Relaxed crystal structures

ZnNi2S4 (Fd-3m), relaxed in r2SCAN:
{"group": "Fd-3m", "origin": 2, "cell": {"a": 9.732}, "sites": [["Zn", "8a", 0.125, 0.125, 0.125], ["Ni", "16d", 0.5, 0.5, 0.5], ["S", "32e", 0.2623, 0.2623, 0.2623]]}
